Relaxed structures: P3221 SiO2(01-11) on P42/mnm TiO2(100)

2 cells of SiO2(01-11) on 5 of TiO2(100), with [1-213] along [012]; the film is strained by +3.1% and −1.4% in the plane and +0.0% along its normal. The learned potential PET-MAD placed the film on the substrate, for up to three pairs of terminations. DFT then relaxed up to 6 Å on each side of the interface, with the rest of the substrate held and the rest of the film rigid, and the same atoms of each slab alone.

The interface (152 O, 36 Si and 40 Ti atoms), relaxed in r2SCAN+rVV10:
228
Lattice="-5.9148 4.5875 0 -2.9574 -9.175 0 0 0 51.2" pbc="T T F"
O -2.959 -7.46 6.586
O -5.917 -2.873 6.586
O -2.959 -2.873 6.586
O -5.917 1.715 6.586
O -2.959 1.715 6.586
Ti -4.44 -6.964 7.561
Ti -7.397 -2.377 7.561
Ti -4.44 -2.376 7.561
Ti -1.482 -2.377 7.561
Ti -4.44 2.211 7.561
O -5.912 -5.762 8.343
O -2.955 -5.762 8.343
O -5.912 -1.175 8.343
O -2.955 -1.175 8.343
O -5.912 3.413 8.343
O -7.393 -3.583 8.929
O -4.435 -3.583 8.929
O -1.478 -3.583 8.929
O -4.435 1.005 8.929
O -1.478 1.005 8.929
Ti -5.925 -4.62 9.803
Ti -2.967 -4.62 9.803
Ti -5.925 -0.033 9.803
Ti -2.967 -0.033 9.803
Ti -5.925 4.555 9.803
O -7.394 -5.435 10.698
O -4.437 -5.435 10.698
O -7.394 -0.848 10.698
O -4.437 -0.848 10.698
O -1.479 -0.848 10.698
O -2.957 -7.725 11.212
O -5.914 -3.138 11.212
O -2.957 -3.138 11.212
O -5.914 1.45 11.212
O -2.957 1.45 11.212
Ti -4.436 -6.881 12.116
Ti -7.394 -2.294 12.116
Ti -4.436 -2.294 12.116
Ti -1.479 -2.294 12.116
Ti -4.436 2.294 12.116
O -5.915 -5.983 13.014
O -2.957 -5.983 13.014
O -5.915 -1.396 13.014
O -2.957 -1.396 13.014
O -5.915 3.192 13.014
O -7.393 -3.69 13.512
O -4.436 -3.689 13.512
O -1.479 -3.689 13.512
O -4.436 0.898 13.512
O -1.479 0.898 13.512
Ti -5.915 -4.588 14.41
Ti -2.957 -4.588 14.41
Ti -5.915 0 14.41
Ti -2.957 0 14.41
Ti 0 0 14.41
O -7.393 -5.485 15.308
O -4.436 -5.485 15.308
O -7.393 -0.898 15.308
O -4.436 -0.898 15.308
O -1.479 -0.898 15.308
O -2.957 -7.779 15.806
O -5.915 -3.192 15.806
O -2.957 -3.192 15.806
O -5.915 1.396 15.806
O -2.957 1.396 15.806
Ti -4.436 -6.881 16.704
Ti -7.394 -2.294 16.704
Ti -4.436 -2.294 16.704
Ti -1.479 -2.294 16.704
Ti -4.436 2.294 16.704
O -5.915 -5.983 17.602
O -2.957 -5.983 17.602
O -5.915 -1.396 17.602
O -2.957 -1.396 17.602
O -5.915 3.192 17.602
O -7.393 -3.69 18.1
O -4.436 -3.689 18.1
O -1.479 -3.689 18.1
O -4.436 0.898 18.1
O -1.479 0.898 18.1
Ti -5.915 -4.588 18.997
Ti -2.957 -4.588 18.997
Ti -5.915 0 18.997
Ti -2.957 0 18.997
Ti 0 0 18.997
O -7.395 -5.501 19.865
O -4.432 -5.48 19.887
O -7.398 -0.894 19.862
O -4.437 -0.894 19.882
O -1.476 -0.89 19.906
O -2.981 -7.787 20.429
O -5.899 -3.193 20.42
O -2.936 1.361 20.424
O -2.944 -3.171 20.452
O -5.941 1.36 20.466
Ti -4.427 2.13 21.231
Ti -4.347 -6.781 21.312
Ti -7.425 -2.311 21.309
Ti -4.415 -2.268 21.283
Ti -1.575 -2.198 21.377
O -5.942 -5.925 22.091
O -2.947 -5.902 22.115
O -5.922 -1.293 22.131
O -5.847 3.284 22.133
O -3.008 -1.297 22.206
O -7.393 -3.556 22.72
O -4.459 -3.492 22.801
O -4.387 1.024 22.825
O -1.508 -3.451 22.853
O -1.458 1.087 22.882
Ti -5.809 -4.651 23.354
Ti -0.03 -0.081 23.443
Ti -6.041 -0.017 23.405
Ti -2.998 -4.443 23.932
Ti -2.836 0.181 23.862
O -4.509 -5.46 24.308
O -1.396 -0.915 24.272
O -7.393 -0.755 24.416
O -7.273 -4.989 24.718
O -4.805 -0.422 24.866
O -3.307 -3.468 25.483
O -2.6 0.95 25.526
Si -7.029 -4.74 26.329
Si -5.311 -0.272 26.427
O -6.139 1.125 26.618
O -5.486 -4.499 26.715
O -7.926 -3.443 26.688
Si -3.871 -4.272 26.772
O -1.433 -1.078 26.847
O -3.105 -5.693 26.86
O -6.294 -1.439 26.934
Si -2.46 0.167 26.947
O -4.682 3.189 27.137
Si -7.763 -1.974 27.338
O -3.965 -0.335 27.333
Si -6.158 2.562 27.367
O -3.514 -3.469 28.138
O -1.964 1.119 28.16
O -7.833 -2.051 28.955
O -6.378 2.453 28.957
Si -3.664 -3.457 29.74
Si -2.173 1.151 29.761
O -7.122 -4.337 30.024
O -5.644 0.219 30.046
O -6.064 -6.76 30.137
Si -8.021 -3.003 30.229
O -4.562 -2.181 30.152
O -4.473 -4.743 30.293
O -2.972 -0.141 30.32
Si -6.552 1.539 30.254
O -2.201 -3.439 30.447
O -3.668 -7.977 30.458
Si -5.961 -5.249 30.675
Si -4.459 -0.67 30.679
O -7.507 -2.202 31.537
O -6.028 2.386 31.537
O -6.177 -5.245 32.282
O -4.698 -0.657 32.282
Si -7.752 -2.062 33.129
Si -6.274 2.525 33.129
O -3.815 -2.909 33.332
O -2.336 1.679 33.332
O -2.75 -5.346 33.428
O -1.272 -0.758 33.428
Si -6.24 -6.199 33.579
Si -4.761 -1.611 33.579
O -2.654 -7.918 33.687
O -1.175 -3.331 33.687
O -6.305 -2.027 33.851
O -4.827 2.561 33.851
Si -2.674 -3.841 34.005
Si -1.195 0.747 34.005
O -5.712 -5.369 34.858
O -4.234 -0.781 34.858
O -2.904 -3.825 35.603
O -1.425 0.763 35.603
Si -5.958 -5.229 36.451
Si -4.479 -0.642 36.451
O -2.021 -6.076 36.653
O -6.871 -3.925 36.75
O -0.542 -1.488 36.653
O -5.392 0.662 36.75
Si -2.967 -4.778 36.9
Si -1.488 -0.191 36.9
O -5.296 -1.911 37.008
O -3.817 2.677 37.008
O -4.511 -5.194 37.173
O -3.032 -0.606 37.173
Si -6.794 -2.421 37.326
Si -5.315 2.167 37.326
O -2.439 -3.948 38.179
O -0.961 0.639 38.179
O -7.024 -2.404 38.925
O -5.545 2.183 38.925
Si -2.75 -3.767 39.749
Si -1.271 0.821 39.749
O -6.261 -4.742 39.794
O -4.782 -0.154 39.794
O -5.07 -7.023 39.942
O -3.591 -2.435 39.942
Si -7.036 -3.389 40.181
Si -5.558 1.199 40.181
O -3.574 -5.01 40.309
O -2.095 -0.422 40.309
Si -5.088 -5.55 40.599
Si -3.609 -0.963 40.599
O -2.764 -8.299 40.691
O -1.285 -3.711 40.691
O -6.296 -2.651 41.371
O -4.818 1.937 41.371
O -5.424 -5.483 42.141
O -3.946 -0.895 42.141
Si -3.139 -8.545 42.648
Si -1.66 -3.957 42.648
O -4.529 -7.822 42.719
O -3.051 -3.235 42.719
O -7.557 -0.938 42.778
O -6.079 3.649 42.778
Si -6.654 -2.282 42.923
Si -5.176 2.306 42.923
O -7.751 -3.39 43.359
O -6.273 1.198 43.359
Si -5.222 -6.455 43.491
Si -3.743 -1.868 43.491
O -5.332 -2.26 43.789
O -3.854 2.327 43.789
O -4.335 -5.907 44.613
O -2.856 -1.32 44.613

The strained slab of P3221 SiO2(01-11) alone (72 O and 36 Si atoms), relaxed in r2SCAN+rVV10:
108
Lattice="-5.9148 4.5875 0 -2.9574 -9.175 0 0 0 32" pbc="T T F"
O -3.77 -0.013 6.635
O -3.983 -3.177 6.695
O -6.302 -1.434 7.376
O -1.488 -1.315 7.53
O -3.066 -5.682 7.559
Si -5.108 -0.371 7.559
O -5.966 0.998 7.739
Si -3.882 -4.237 7.789
Si -2.764 -0.39 7.887
O -7.771 -3.476 7.952
Si -7.685 -1.845 8.086
Si -6.244 2.459 8.309
O -5.374 -4.788 8.422
O -4.788 3.187 8.358
Si -6.923 -4.66 8.603
O -4.09 -0.849 8.792
O -2.152 0.849 8.795
O -3.148 -3.706 9.184
O -7.582 -1.75 9.744
O -0.803 -2.175 9.849
Si -2.171 1.125 10.383
O -7.006 -4.275 10.503
Si -3.509 -3.541 10.717
O -6.014 -6.719 10.757
O -5.551 0.232 10.808
O -3.579 -7.882 10.894
Si -7.956 -2.815 10.877
O -4.409 -2.241 11.055
Si -6.573 1.441 11.113
O -4.404 -4.778 11.249
O -2.879 -0.065 11.215
Si -5.894 -5.274 11.441
Si -4.368 -0.679 11.445
O -2.132 -3.629 11.569
O -7.505 -2.202 12.29
O -6.027 2.385 12.29
O -6.175 -5.245 13.036
O -4.696 -0.658 13.036
Si -7.751 -2.063 13.883
Si -6.272 2.525 13.883
O -3.813 -2.909 14.086
O -2.335 1.678 14.086
O -2.749 -5.346 14.182
O -1.27 -0.759 14.182
Si -6.238 -6.199 14.333
Si -4.76 -1.612 14.333
O -2.652 -7.919 14.44
O -1.173 -3.332 14.44
O -6.304 -2.027 14.605
O -4.825 2.56 14.605
Si -2.672 -3.841 14.758
Si -1.193 0.746 14.758
O -5.711 -5.369 15.611
O -4.232 -0.782 15.611
O -2.902 -3.825 16.357
O -1.423 0.762 16.357
Si -5.956 -5.23 17.204
Si -4.478 -0.643 17.204
O -2.019 -6.076 17.407
O -0.54 -1.489 17.407
O -6.869 -3.926 17.503
O -5.39 0.662 17.503
Si -2.965 -4.779 17.654
Si -1.486 -0.191 17.654
O -5.294 -1.911 17.762
O -3.815 2.676 17.762
O -4.509 -5.194 17.926
O -3.031 -0.607 17.926
Si -6.793 -2.421 18.08
Si -5.314 2.166 18.08
O -2.438 -3.949 18.933
O -0.959 0.639 18.933
O -7.022 -2.405 19.678
O -5.544 2.183 19.678
O -6.259 -4.742 20.548
Si -2.748 -3.767 20.502
O -4.78 -0.155 20.548
Si -1.269 0.82 20.502
O -5.068 -7.023 20.696
O -3.589 -2.436 20.696
Si -7.035 -3.389 20.935
Si -5.556 1.198 20.935
O -3.573 -5.01 21.063
O -2.094 -0.423 21.063
O -2.762 -8.299 21.445
Si -5.086 -5.551 21.353
O -1.283 -3.712 21.445
Si -3.608 -0.963 21.353
O -6.295 -2.651 22.125
O -4.816 1.936 22.125
O -5.423 -5.483 22.895
O -3.944 -0.895 22.895
Si -3.137 -8.545 23.402
Si -1.658 -3.958 23.402
O -4.528 -7.823 23.472
O -3.049 -3.235 23.472
O -7.556 -0.939 23.532
O -6.077 3.649 23.532
Si -6.653 -2.282 23.677
Si -5.174 2.305 23.677
O -7.75 -3.39 24.113
O -6.271 1.197 24.113
Si -5.22 -6.456 24.244
Si -3.741 -1.868 24.244
O -5.331 -2.261 24.543
O -3.852 2.327 24.543
O -4.333 -5.908 25.367
O -2.854 -1.32 25.367
